Relaxed structures: C2/m Ga2O3(100) on Pnnm FeSe2(101)

2 cells of Ga2O3(100) on 1 of FeSe2(101), with [001] along [010]; the film is strained by −1.1% and −2.0% in the plane and +1.9% along its normal. The learned potential PET-MAD placed the film on the substrate, for up to three pairs of terminations. DFT then relaxed up to 6 Å on each side of the interface, with the rest of the substrate held and the rest of the film rigid, and the same atoms of each slab alone.

The interface (16 Fe, 32 Ga, 48 O and 32 Se atoms), relaxed in r2SCAN+rVV10:
128
Lattice="5.745 0 0 0 5.9593 0 0 0 60.48" pbc="T T F"
Se 2.106 2.134 7.208
Se 0.755 5.115 7.206
Fe 2.791 0.012 7.932
Fe 0.078 2.991 7.93
Se 4.98 0.79 8.307
Se 3.631 3.77 8.305
Se 2.111 0.094 10.056
Se 0.758 3.074 10.055
Fe 0.002 0.926 10.617
Fe 2.87 3.907 10.616
Se 3.629 1.742 11.23
Se 4.986 4.72 11.231
Se 0.75 0.949 12.865
Se 2.122 3.929 12.865
Fe 2.873 1.764 13.475
Fe 0 4.744 13.475
Se 4.995 2.579 14.085
Se 3.623 5.559 14.085
Se 2.122 1.788 15.724
Se 0.75 4.768 15.724
Fe 0 2.603 16.334
Fe 2.873 5.583 16.334
Se 4.995 0.439 16.944
Se 3.623 3.418 16.944
Se 0.75 2.627 18.583
Se 2.122 5.607 18.583
Fe 0 0.463 19.193
Fe 2.873 3.442 19.193
Se 3.623 1.278 19.803
Se 4.995 4.257 19.803
Se 0.75 0.487 21.442
Se 2.122 3.466 21.442
Fe 2.873 1.302 22.052
Fe 0 4.281 22.052
Se 4.995 2.117 22.662
Se 3.623 5.096 22.662
Se 2.113 1.325 24.302
Se 0.755 4.302 24.301
Fe 5.737 2.131 24.903
Fe 2.873 5.113 24.905
Se 4.978 0.004 25.484
Se 3.632 2.985 25.488
Se 0.752 2.239 27.223
Se 2.095 5.218 27.218
Fe 5.665 0.039 27.611
Fe 2.929 3.026 27.615
Se 3.629 0.934 28.3
Se 4.974 3.916 28.293
O 1.933 2.329 30.943
O 4.461 2.316 31.046
O 1.93 5.278 30.955
O 4.458 5.28 31.052
Ga 3.196 0.819 31.175
Ga 3.199 3.8 31.267
Ga 0.346 2.312 31.918
Ga 0.345 5.285 31.926
O 0.361 0.821 32.998
O 0.359 3.796 33.008
O 3.156 0.819 33.108
O 3.158 3.797 33.151
Ga 3.201 2.295 34.176
Ga 3.2 5.301 34.174
Ga 0.251 0.817 34.956
Ga 0.246 3.796 34.958
O 4.787 2.304 35.063
O 4.787 5.29 35.06
O 1.628 2.302 35.153
O 1.628 5.288 35.152
O 0.457 0.825 36.988
O 0.457 3.805 36.988
O 3.07 0.799 37.085
O 3.07 3.779 37.085
Ga 1.855 2.29 37.162
Ga 1.855 5.269 37.162
Ga 4.647 0.816 38.011
Ga 4.647 3.795 38.011
O 1.715 2.298 39.105
O 4.681 2.305 39.078
O 1.715 5.278 39.105
O 4.681 5.285 39.078
Ga 1.748 0.809 40.173
Ga 1.748 3.788 40.173
Ga 4.541 2.314 41.022
Ga 4.541 5.293 41.022
O 3.326 0.825 41.099
O 3.326 3.805 41.099
O 0.193 0.8 41.195
O 0.193 3.779 41.195
O 4.76 2.315 43.041
O 4.76 5.295 43.041
O 1.628 2.289 43.139
O 1.628 5.269 43.139
Ga 0.413 0.8 43.215
Ga 0.413 3.78 43.215
Ga 3.205 2.305 44.064
Ga 3.205 5.285 44.064
O 3.239 0.816 45.132
O 3.239 3.795 45.132
O 0.273 0.808 45.159
O 0.273 3.788 45.159
Ga 0.306 2.298 46.227
Ga 0.306 5.278 46.227
Ga 3.099 0.824 47.076
Ga 3.099 3.804 47.076
O 1.884 2.315 47.153
O 4.496 2.29 47.249
O 1.884 5.294 47.153
O 4.496 5.269 47.249
O 3.322 0.807 49.084
O 3.322 3.787 49.084
O 0.157 0.805 49.156
O 0.157 3.784 49.156
Ga 4.699 2.296 49.293
Ga 4.699 5.275 49.293
Ga 1.743 0.806 50.037
Ga 1.743 3.786 50.037
O 1.777 2.296 51.083
O 1.777 5.276 51.083
O 4.604 2.296 51.252
O 4.604 5.276 51.252
Ga 4.613 0.806 52.344
Ga 4.613 3.786 52.344
Ga 1.748 2.297 52.98
Ga 1.748 5.277 52.98
O 0.493 0.808 53.245
O 0.493 3.788 53.245
O 2.998 0.807 53.263
O 2.998 3.787 53.263

The strained slab of C2/m Ga2O3(100) alone (32 Ga and 48 O atoms), relaxed in r2SCAN+rVV10:
80
Lattice="5.745 0 0 0 5.9593 0 0 0 35.84" pbc="T T F"
O 1.929 2.281 6.784
O 4.438 2.281 6.805
O 1.929 5.261 6.784
O 4.438 5.261 6.805
Ga 3.181 0.792 7.055
Ga 3.181 3.771 7.055
Ga 0.317 2.281 7.705
Ga 0.317 5.261 7.705
O 0.328 0.791 8.793
O 0.328 3.771 8.793
O 3.155 0.792 8.951
O 3.155 3.772 8.951
Ga 3.19 2.282 9.995
Ga 3.19 5.262 9.995
Ga 0.234 0.791 10.754
Ga 0.234 3.771 10.754
O 4.776 2.282 10.874
O 4.776 5.261 10.874
O 1.611 2.28 10.953
O 1.611 5.26 10.953
O 0.439 0.801 12.79
O 0.439 3.78 12.79
O 3.052 0.775 12.888
O 3.052 3.754 12.888
Ga 1.837 2.265 12.964
Ga 1.837 5.245 12.964
Ga 4.63 0.791 13.813
Ga 4.63 3.771 13.813
O 1.698 2.273 14.908
O 4.664 2.281 14.881
O 1.698 5.253 14.908
O 4.664 5.261 14.881
Ga 1.731 0.784 15.976
Ga 1.731 3.764 15.976
Ga 4.524 2.289 16.825
Ga 4.524 5.269 16.825
O 3.308 0.8 16.901
O 3.308 3.78 16.901
O 0.176 0.775 16.998
O 0.176 3.755 16.998
O 4.742 2.291 18.844
O 4.742 5.27 18.844
O 1.61 2.264 18.941
O 1.61 5.244 18.941
Ga 0.395 0.775 19.018
Ga 0.395 3.755 19.018
Ga 3.188 2.281 19.867
Ga 3.188 5.26 19.867
O 3.222 0.791 20.935
O 3.222 3.771 20.935
O 0.256 0.784 20.962
O 0.256 3.763 20.962
Ga 0.289 2.274 22.029
Ga 0.289 5.253 22.029
Ga 3.082 0.799 22.878
Ga 3.082 3.779 22.878
O 1.866 2.29 22.955
O 1.866 5.27 22.955
O 4.479 2.265 23.052
O 4.479 5.245 23.052
O 3.304 0.782 24.886
O 3.304 3.762 24.886
O 0.139 0.78 24.959
O 0.139 3.76 24.959
Ga 4.681 2.271 25.096
Ga 4.681 5.251 25.096
Ga 1.726 0.782 25.84
Ga 1.726 3.761 25.84
O 1.76 2.271 26.886
O 1.76 5.251 26.886
O 4.587 2.271 27.055
O 4.587 5.251 27.055
Ga 4.596 0.782 28.147
Ga 4.596 3.761 28.147
Ga 1.731 2.273 28.783
Ga 1.731 5.253 28.783
O 0.475 0.783 29.048
O 0.475 3.763 29.048
O 2.981 0.782 29.066
O 2.981 3.762 29.066
